Relaxed structures from a DFT study of Al on Si's site next to Au on Si's site in Si (Fd-3m)

They can include metastable forms and reference structures, such as a clean host or a free molecule. Learned potentials proposed many of the starting structures, and made any amorphous part.

A periodic cell (AlAuSi214, charge +1, net moment 1 μB), relaxed in HSE06:
216
Lattice="16.3327 0 0 0 0 16.3327 0 -16.3327 0" pbc="T T T"
Si 0.678 -15.652 0.679
Si 6.118 -15.65 0.693
Si 11.57 -15.649 0.689
Si 3.402 -12.929 0.688
Si 8.845 -12.923 0.693
Si 14.295 -12.927 0.683
Si 0.682 -10.208 0.682
Si 6.124 -10.207 0.688
Si 11.574 -10.202 0.681
Si 3.403 -7.487 0.682
Si 8.847 -7.483 0.679
Si 14.294 -7.488 0.675
Si 0.683 -4.766 0.675
Si 6.122 -4.768 0.683
Si 11.571 -4.765 0.679
Si 3.396 -2.046 0.681
Si 8.844 -2.042 0.689
Si 14.292 -2.043 0.679
Si 10.208 -14.288 2.046
Si 15.661 -14.288 2.037
Si 2.042 -11.568 2.045
Si 12.931 -11.565 2.039
Si 4.763 -8.847 2.045
Si 10.207 -8.849 2.038
Si 15.653 -8.848 2.04
Si 2.043 -6.125 2.04
Si 7.484 -6.134 2.037
Si 12.933 -6.129 2.035
Si 4.761 -3.404 2.039
Si 10.209 -3.407 2.04
Si 15.657 -3.405 2.035
Si 2.044 -0.679 2.038
Si 7.483 -0.68 2.046
Si 12.935 -0.682 2.04
Si 4.762 -14.288 2.054
Si 7.483 -11.567 2.054
Si 3.402 -15.654 3.408
Si 8.847 -15.652 3.403
Si 14.307 -15.654 3.388
Si 0.687 -12.932 3.406
Si 6.13 -12.935 3.417
Si 11.572 -12.926 3.4
Si 3.407 -10.212 3.407
Si 8.849 -10.207 3.408
Si 14.296 -10.211 3.402
Si 0.684 -7.489 3.401
Si 6.127 -7.492 3.407
Si 11.576 -7.497 3.392
Si 3.406 -4.768 3.403
Si 8.849 -4.78 3.388
Si 14.299 -4.771 3.392
Si 0.692 -2.048 3.392
Si 6.121 -2.044 3.4
Si 11.572 -2.044 3.396
Si 12.955 -14.285 4.736
Si 10.206 -6.145 4.745
Si 7.481 -3.427 4.737
Si 12.936 -3.409 4.748
Si 15.674 -0.678 4.744
Si 2.047 -14.291 4.771
Si 7.495 -14.3 4.778
Si 4.767 -11.572 4.772
Si 10.212 -11.571 4.767
Si 15.658 -11.57 4.764
Si 7.487 -8.852 4.771
Si 12.933 -8.851 4.761
Si 2.045 -8.85 4.763
Si 4.765 -6.13 4.764
Si 15.656 -6.128 4.76
Si 2.046 -3.406 4.761
Si 4.766 -0.684 4.767
Si 10.211 -0.683 4.753
Si 0.684 -15.654 6.126
Si 6.139 -15.668 6.137
Si 11.6 -15.649 6.081
Si 3.415 -12.938 6.135
Si 8.864 -12.944 6.137
Si 14.295 -12.93 6.124
Si 0.689 -10.213 6.125
Si 6.133 -10.22 6.135
Si 11.571 -10.208 6.125
Si 3.408 -7.494 6.125
Si 8.849 -7.488 6.126
Si 14.299 -7.494 6.12
Si 0.689 -4.772 6.12
Si 6.125 -4.767 6.124
Si 11.587 -4.797 6.09
Si 8.845 -2.072 6.082
Si 14.326 -2.059 6.089
Si 3.403 -2.044 6.125
Si 10.194 -3.447 7.423
Si 12.976 -0.666 7.421
Si 4.781 -14.301 7.498
Si 10.304 -14.279 7.461
Si 15.654 -14.29 7.485
Si 2.049 -11.573 7.488
Si 7.496 -11.586 7.498
Si 12.952 -11.549 7.484
Si 4.769 -8.853 7.488
Si 10.209 -8.849 7.486
Si 15.664 -8.848 7.484
Si 2.043 -6.136 7.484
Si 7.485 -6.125 7.485
Si 12.935 -6.135 7.479
Si 4.745 -3.424 7.484
Si 15.663 -3.407 7.479
Si 7.474 -0.777 7.461
Si 2.044 -0.681 7.486
Si 11.652 -2.121 8.686
Si 3.403 -15.652 8.849
Si 14.295 -15.662 8.843
Al 8.832 -15.637 8.848
Si 0.682 -12.932 8.848
Si 11.588 -12.899 8.842
Si 8.847 -10.207 8.849
Si 14.302 -10.197 8.848
Si 0.684 -7.489 8.845
Si 6.127 -7.487 8.848
Si 11.571 -7.489 8.844
Si 3.392 -4.775 8.848
Si 8.857 -4.766 8.844
Si 14.304 -4.776 8.831
Si 6.094 -2.06 8.842
Si 0.684 -2.044 8.844
Si 6.132 -12.937 8.868
Si 3.404 -10.208 8.85
Si 2.042 -14.29 10.21
Si 12.915 -14.296 10.182
Si 4.762 -11.567 10.213
Si 10.205 -11.565 10.212
Si 15.648 -11.573 10.204
Si 2.042 -8.847 10.208
Si 7.485 -8.847 10.21
Si 12.932 -8.845 10.208
Si 4.768 -6.121 10.204
Si 10.209 -6.129 10.205
Si 15.657 -6.129 10.207
Si 2.04 -3.404 10.208
Si 7.491 -3.387 10.183
Si 12.936 -3.407 10.189
Si 4.76 -0.677 10.212
Si 15.657 -0.681 10.205
Si 7.461 -14.266 10.303
Au 10.347 -0.822 10.259
Si 0.682 -15.652 11.568
Si 6.081 -15.635 11.6
Si 3.396 -12.924 11.573
Si 8.83 -12.886 11.6
Si 14.284 -12.936 11.578
Si 0.675 -10.207 11.572
Si 6.119 -10.201 11.573
Si 11.567 -10.203 11.568
Si 3.402 -7.48 11.572
Si 8.847 -7.487 11.568
Si 14.288 -7.48 11.567
Si 0.675 -4.76 11.567
Si 6.131 -4.757 11.579
Si 11.564 -4.757 11.554
Si 3.398 -2.039 11.568
Si 14.285 -2.037 11.554
Si 11.569 -15.567 11.664
Si 8.76 -2.041 11.666
Si 15.652 -14.294 12.928
Si 2.036 -11.564 12.932
Si 12.924 -11.567 12.928
Si 4.759 -8.841 12.932
Si 10.208 -8.843 12.932
Si 15.648 -8.842 12.928
Si 2.037 -6.121 12.928
Si 7.489 -6.124 12.929
Si 12.927 -6.115 12.924
Si 4.761 -3.396 12.929
Si 10.219 -3.392 12.932
Si 15.643 -3.399 12.924
Si 2.038 -0.68 12.932
Si 12.92 -0.693 12.932
Si 4.733 -14.28 12.958
Si 10.163 -14.245 12.976
Si 7.475 -11.538 12.958
Si 7.438 -0.636 12.978
Si 3.384 -15.65 14.306
Si 8.836 -15.641 14.329
Si 14.29 -15.642 14.295
Si 0.678 -12.927 14.294
Si 6.118 -12.923 14.3
Si 11.576 -12.908 14.317
Si 3.4 -10.205 14.294
Si 8.845 -10.189 14.306
Si 14.291 -10.205 14.289
Si 0.68 -7.485 14.29
Si 6.122 -7.483 14.294
Si 11.569 -7.479 14.285
Si 3.4 -4.764 14.289
Si 8.837 -4.762 14.295
Si 14.289 -4.761 14.287
Si 0.674 -2.042 14.285
Si 6.102 -2.049 14.318
Si 11.565 -2.037 14.309
Si 12.929 -8.843 15.646
Si 10.212 -6.122 15.65
Si 15.652 -6.124 15.647
Si 2.038 -3.401 15.647
Si 15.649 -0.685 15.649
Si 2.033 -14.287 15.661
Si 7.471 -14.276 15.674
Si 12.927 -14.29 15.659
Si 4.759 -11.564 15.661
Si 10.198 -11.556 15.666
Si 15.65 -11.566 15.651
Si 2.04 -8.845 15.653
Si 7.482 -8.839 15.661
Si 4.761 -6.122 15.651
Si 7.485 -3.4 15.66
Si 12.933 -3.406 15.655
Si 4.75 -0.671 15.667
Si 10.205 -0.677 15.667

A periodic cell (AlAuSi214, net moment 2 μB), relaxed in HSE06:
216
Lattice="16.3327 0 0 0 0 16.3327 0 -16.3327 0" pbc="T T T"
Si 6.123 -15.652 0.681
Si 11.538 -15.667 0.723
Si 0.688 -15.563 0.687
Si 3.428 -12.907 0.684
Si 8.843 -12.93 0.685
Si 14.306 -12.899 0.723
Si 0.684 -10.204 0.683
Si 6.129 -10.198 0.683
Si 11.569 -10.203 0.685
Si 3.398 -7.476 0.679
Si 8.837 -7.49 0.684
Si 14.291 -7.484 0.681
Si 6.115 -4.759 0.679
Si 11.546 -4.789 0.684
Si 0.668 -4.742 0.667
Si 3.381 -2.029 0.667
Si 8.843 -2.044 0.683
Si 14.202 -2.049 0.687
Si 4.768 -14.287 2.044
Si 2.045 -11.564 2.044
Si 7.484 -11.564 2.045
Si 4.76 -8.839 2.04
Si 10.204 -8.845 2.045
Si 15.652 -8.843 2.042
Si 2.032 -6.108 2.031
Si 7.478 -6.121 2.04
Si 12.926 -6.128 2.044
Si 4.747 -3.392 2.031
Si 10.204 -3.406 2.044
Si 15.627 -3.385 2.023
Si 2.024 -0.655 2.023
Si 7.482 -0.681 2.042
Si 10.186 -14.285 2.065
Si 15.662 -14.261 2.076
Si 12.924 -11.546 2.065
Si 12.9 -0.69 2.076
Si 8.832 -15.655 3.417
Si 14.289 -15.65 3.403
Si 3.399 -15.649 3.398
Si 0.685 -12.907 3.427
Si 6.127 -12.928 3.407
Si 11.569 -12.929 3.409
Si 3.403 -10.201 3.402
Si 8.848 -10.209 3.407
Si 14.295 -10.193 3.417
Si 0.68 -7.476 3.397
Si 6.122 -7.483 3.402
Si 11.567 -7.487 3.407
Si 3.397 -4.757 3.395
Si 8.84 -4.764 3.402
Si 14.288 -4.76 3.398
Si 0.668 -2.029 3.38
Si 6.115 -2.041 3.397
Si 11.546 -2.046 3.427
Si 2.032 -3.392 4.746
Si 2.045 -14.287 4.767
Si 7.483 -14.287 4.773
Si 12.931 -14.292 4.767
Si 4.764 -11.564 4.763
Si 10.208 -11.569 4.77
Si 15.653 -11.555 4.778
Si 2.041 -8.839 4.759
Si 7.484 -8.845 4.763
Si 12.926 -8.843 4.773
Si 4.759 -6.12 4.758
Si 10.204 -6.125 4.763
Si 15.648 -6.121 4.76
Si 7.478 -3.402 4.759
Si 12.926 -3.406 4.766
Si 4.761 -0.676 4.76
Si 10.194 -0.681 4.779
Si 15.65 -0.678 4.761
Si 0.682 -15.652 6.122
Si 6.125 -15.653 6.124
Si 11.568 -15.653 6.127
Si 3.408 -12.928 6.126
Si 8.851 -12.932 6.132
Si 14.292 -12.929 6.127
Si 0.685 -10.198 6.128
Si 6.127 -10.208 6.126
Si 11.571 -10.211 6.132
Si 3.404 -7.483 6.121
Si 8.847 -7.488 6.126
Si 14.292 -7.485 6.124
Si 0.68 -4.759 6.114
Si 6.122 -4.764 6.121
Si 11.567 -4.769 6.126
Si 3.398 -2.041 6.114
Si 8.837 -2.045 6.128
Si 14.291 -2.043 6.122
Si 4.774 -14.287 7.481
Si 10.213 -14.293 7.493
Si 15.655 -14.291 7.484
Si 2.046 -11.564 7.483
Si 7.489 -11.569 7.488
Si 12.932 -11.574 7.493
Si 4.765 -8.845 7.483
Si 10.208 -8.85 7.488
Si 15.653 -8.846 7.484
Si 2.041 -6.121 7.477
Si 7.484 -6.125 7.483
Si 12.926 -6.134 7.481
Si 4.76 -3.402 7.477
Si 10.204 -3.406 7.483
Si 15.652 -3.404 7.481
Si 2.043 -0.681 7.481
Si 7.486 -0.681 7.484
Si 12.931 -0.683 7.484
Si 3.418 -15.655 8.831
Si 8.848 -15.655 8.847
Si 14.295 -15.656 8.844
Si 0.686 -12.93 8.842
Si 6.133 -12.932 8.849
Si 3.408 -10.209 8.847
Si 14.294 -10.209 8.847
Si 0.685 -7.49 8.836
Si 6.127 -7.488 8.846
Si 11.571 -7.494 8.849
Si 3.403 -4.764 8.839
Si 8.848 -4.768 8.847
Si 14.295 -4.779 8.831
Si 0.684 -2.044 8.842
Si 6.129 -2.045 8.836
Si 11.569 -2.047 8.842
Si 11.577 -12.938 8.859
Si 8.852 -10.212 8.851
Si 2.066 -14.285 10.185
Si 7.494 -14.293 10.212
Si 12.943 -14.304 10.219
Si 4.771 -11.569 10.207
Si 10.214 -11.575 10.213
Si 15.662 -11.567 10.205
Si 12.932 -8.855 10.212
Si 2.046 -8.845 10.203
Si 7.489 -8.85 10.207
Si 4.764 -6.125 10.203
Si 10.208 -6.132 10.207
Si 15.653 -6.14 10.193
Si 2.045 -3.406 10.202
Si 7.484 -3.406 10.203
Si 12.924 -3.427 10.185
Si 4.78 -0.681 10.193
Si 10.206 -0.69 10.205
Si 15.655 -0.683 10.203
Si 0.724 -15.667 11.537
Si 0.685 -4.789 11.545
Si 14.306 -2.085 11.537
Si 3.428 -2.046 11.545
Si 6.129 -15.653 11.567
Si 11.577 -15.668 11.576
Si 3.411 -12.929 11.568
Si 8.86 -12.938 11.576
Si 14.307 -12.938 11.576
Si 0.686 -10.203 11.568
Si 6.133 -10.211 11.57
Si 11.577 -10.221 11.576
Si 3.408 -7.487 11.566
Si 8.851 -7.494 11.57
Si 14.292 -7.489 11.567
Si 6.127 -4.769 11.566
Si 11.569 -4.771 11.568
Si 8.843 -2.047 11.568
Si 4.768 -14.292 12.93
Si 10.22 -14.304 12.942
Si 15.777 -14.246 12.884
Si 7.494 -11.574 12.931
Si 12.943 -11.581 12.942
Si 2.066 -11.546 12.923
Si 10.213 -8.855 12.931
Si 4.774 -8.843 12.925
Si 15.655 -8.846 12.93
Si 2.045 -6.128 12.925
Si 7.483 -6.134 12.925
Si 12.931 -6.129 12.93
Si 4.768 -3.406 12.925
Si 10.186 -3.427 12.923
Si 15.662 -3.438 12.899
Si 12.885 -0.805 12.884
Si 2.077 -0.69 12.899
Si 7.485 -0.683 12.93
Au 14.155 -15.515 14.154
Si 0.688 -2.049 14.201
Si 3.404 -15.65 14.288
Si 8.845 -15.656 14.294
Si 0.724 -12.899 14.305
Si 6.129 -12.929 14.291
Si 11.577 -12.938 14.306
Si 3.418 -10.193 14.293
Si 8.848 -10.209 14.293
Si 14.295 -10.206 14.294
Si 0.682 -7.484 14.29
Si 6.125 -7.485 14.291
Si 11.568 -7.489 14.291
Si 3.399 -4.76 14.287
Si 8.832 -4.779 14.294
Si 14.29 -4.765 14.288
Si 11.538 -2.085 14.305
Si 6.123 -2.042 14.29
Si 4.761 -6.121 15.647
Si 15.65 -6.123 15.649
Si 2.024 -3.385 15.625
Si 4.762 -0.678 15.649
Al 15.632 -0.66 15.631
Si 2.077 -14.261 15.661
Si 7.485 -14.291 15.654
Si 4.78 -11.555 15.652
Si 10.206 -11.567 15.661
Si 15.655 -11.565 15.654
Si 2.043 -8.843 15.651
Si 7.485 -8.846 15.652
Si 12.931 -8.846 15.654
Si 10.194 -6.14 15.652
Si 7.482 -3.404 15.651
Si 12.9 -3.438 15.661
Si 10.204 -0.683 15.654
Si 12.885 -14.245 15.776

A periodic cell (AlAuSi214, charge -2), relaxed in HSE06:
216
Lattice="16.3327 0 0 0 0 16.3327 0 -16.3327 0" pbc="T T T"
Si 6.124 -15.651 0.678
Si 0.655 -15.575 0.654
Si 11.532 -15.631 0.734
Si 3.425 -12.911 0.679
Si 8.847 -12.929 0.689
Si 14.271 -12.892 0.734
Si 0.675 -10.214 0.674
Si 6.129 -10.197 0.684
Si 11.568 -10.208 0.689
Si 3.393 -7.472 0.677
Si 8.837 -7.489 0.684
Si 14.291 -7.485 0.678
Si 6.112 -4.754 0.677
Si 11.55 -4.786 0.679
Si 0.662 -4.731 0.661
Si 3.37 -2.023 0.661
Si 8.853 -2.036 0.674
Si 14.214 -2.017 0.655
Si 4.767 -14.285 2.043
Si 2.043 -11.566 2.042
Si 7.485 -11.565 2.044
Si 4.758 -8.836 2.037
Si 10.204 -8.846 2.044
Si 15.652 -8.845 2.041
Si 2.026 -6.101 2.025
Si 7.475 -6.118 2.037
Si 12.925 -6.128 2.043
Si 4.74 -3.387 2.025
Si 10.205 -3.404 2.042
Si 15.61 -3.368 2.006
Si 7.484 -0.681 2.041
Si 2.007 -0.638 2.006
Si 10.174 -14.294 2.08
Si 15.658 -14.253 2.062
Si 12.933 -11.534 2.08
Si 12.892 -0.687 2.062
Si 8.822 -15.651 3.428
Si 3.39 -15.65 3.389
Si 14.288 -15.649 3.391
Si 0.68 -12.911 3.424
Si 6.127 -12.928 3.408
Si 11.566 -12.927 3.41
Si 3.401 -10.2 3.4
Si 8.849 -10.21 3.409
Si 14.29 -10.183 3.428
Si 0.678 -7.473 3.392
Si 6.121 -7.482 3.401
Si 11.567 -7.488 3.408
Si 3.393 -4.754 3.392
Si 8.839 -4.761 3.4
Si 14.289 -4.751 3.389
Si 0.662 -2.023 3.369
Si 6.112 -2.039 3.392
Si 11.55 -2.041 3.424
Si 2.026 -3.386 4.739
Si 2.044 -14.285 4.766
Si 7.478 -14.288 4.781
Si 12.932 -14.293 4.764
Si 4.763 -11.563 4.762
Si 10.21 -11.571 4.774
Si 15.653 -11.554 4.779
Si 2.039 -8.836 4.757
Si 7.485 -8.846 4.763
Si 12.927 -8.839 4.781
Si 4.757 -6.118 4.756
Si 10.202 -6.124 4.762
Si 15.645 -6.116 4.754
Si 7.475 -3.399 4.757
Si 12.925 -3.405 4.766
Si 4.755 -0.673 4.754
Si 10.193 -0.681 4.779
Si 15.646 -0.674 4.756
Si 0.68 -15.651 6.123
Si 6.122 -15.654 6.121
Si 11.571 -15.654 6.13
Si 3.409 -12.928 6.126
Si 8.854 -12.935 6.138
Si 14.293 -12.932 6.13
Si 0.685 -10.197 6.128
Si 6.128 -10.209 6.127
Si 11.574 -10.215 6.138
Si 3.402 -7.482 6.12
Si 8.848 -7.489 6.127
Si 14.293 -7.482 6.12
Si 0.678 -4.754 6.111
Si 6.121 -4.763 6.12
Si 11.567 -4.77 6.126
Si 3.393 -2.039 6.111
Si 8.837 -2.046 6.128
Si 14.291 -2.04 6.123
Si 4.782 -14.288 7.477
Si 10.219 -14.295 7.502
Si 15.654 -14.294 7.492
Si 2.045 -11.565 7.484
Si 7.493 -11.57 7.491
Si 12.934 -11.58 7.502
Si 10.21 -8.853 7.491
Si 4.765 -8.846 7.484
Si 15.652 -8.844 7.482
Si 2.039 -6.118 7.474
Si 7.485 -6.125 7.484
Si 12.927 -6.142 7.477
Si 4.758 -3.399 7.474
Si 10.204 -3.406 7.484
Si 15.652 -3.402 7.483
Si 2.042 -0.681 7.483
Si 7.483 -0.68 7.482
Si 12.933 -0.682 7.492
Si 3.429 -15.651 8.821
Si 8.85 -15.663 8.849
Si 0.69 -12.929 8.846
Si 3.41 -10.21 8.848
Si 14.302 -10.21 8.848
Si 0.685 -7.489 8.835
Si 6.128 -7.489 8.847
Si 3.401 -4.761 8.838
Si 8.849 -4.77 8.848
Si 14.29 -4.79 8.821
Si 11.568 -2.051 8.846
Si 6.129 -2.046 8.835
Si 14.298 -15.659 8.859
Si 11.592 -12.953 8.877
Si 6.139 -12.934 8.853
Si 8.858 -10.218 8.857
Si 11.574 -7.5 8.853
Si 0.675 -2.036 8.852
Si 2.081 -14.294 10.173
Si 7.503 -14.295 10.218
Si 4.775 -11.571 10.209
Si 10.222 -11.583 10.221
Si 15.655 -11.574 10.212
Si 7.493 -8.853 10.208
Si 12.934 -8.864 10.218
Si 2.045 -8.846 10.203
Si 4.763 -6.124 10.201
Si 10.21 -6.136 10.209
Si 15.653 -6.141 10.192
Si 2.043 -3.404 10.204
Si 7.485 -3.406 10.203
Si 12.933 -3.442 10.172
Si 4.78 -0.681 10.192
Si 10.214 -0.683 10.213
Si 15.653 -0.681 10.229
Si 12.954 -14.314 10.253
Si 0.735 -15.632 11.531
Si 0.68 -4.786 11.549
Si 14.271 -2.096 11.53
Si 3.425 -2.041 11.549
Si 6.131 -15.654 11.57
Si 11.604 -15.713 11.603
Si 8.878 -12.953 11.591
Si 14.352 -12.964 11.602
Si 3.411 -12.927 11.565
Si 0.69 -10.208 11.567
Si 6.139 -10.215 11.573
Si 11.592 -10.239 11.591
Si 3.409 -7.488 11.566
Si 8.854 -7.5 11.573
Si 14.293 -7.492 11.57
Si 6.127 -4.77 11.566
Si 11.566 -4.772 11.565
Si 8.847 -2.051 11.567
Si 4.765 -14.293 12.931
Si 15.79 -14.295 12.933
Si 7.503 -11.58 12.933
Si 2.081 -11.534 12.932
Si 10.219 -8.864 12.933
Si 15.654 -8.854 12.932
Si 4.782 -8.839 12.926
Si 2.044 -6.128 12.923
Si 7.478 -6.143 12.926
Si 12.932 -6.126 12.931
Si 4.767 -3.405 12.923
Si 10.173 -3.442 12.932
Si 15.659 -3.424 12.891
Si 12.935 -0.819 12.934
Si 2.063 -0.687 12.891
Si 7.493 -0.682 12.932
Si 10.254 -14.314 12.953
Si 12.953 -11.615 12.952
Au 14.106 -15.467 14.105
Si 0.656 -2.017 14.213
Si 8.86 -15.659 14.297
Si 3.392 -15.649 14.287
Si 0.735 -12.892 14.27
Si 6.131 -12.932 14.292
Si 3.429 -10.183 14.289
Si 8.849 -10.21 14.301
Si 14.298 -10.221 14.297
Si 0.68 -7.485 14.289
Si 6.121 -7.482 14.292
Si 11.571 -7.492 14.292
Si 3.391 -4.751 14.288
Si 8.822 -4.79 14.289
Si 14.288 -4.753 14.287
Si 11.531 -2.096 14.27
Si 6.124 -2.04 14.289
Si 11.603 -12.964 14.351
Al 15.54 -0.569 15.539
Si 4.755 -6.116 15.644
Si 15.646 -6.118 15.645
Si 2.007 -3.368 15.609
Si 4.758 -0.674 15.645
Si 2.063 -14.253 15.657
Si 7.493 -14.294 15.653
Si 4.78 -11.554 15.652
Si 10.213 -11.574 15.654
Si 15.653 -11.591 15.652
Si 12.933 -8.854 15.653
Si 2.042 -8.845 15.651
Si 7.483 -8.844 15.651
Si 10.193 -6.141 15.652
Si 7.484 -3.402 15.651
Si 12.892 -3.424 15.658
Si 10.23 -0.681 15.652
Si 12.934 -14.295 15.789
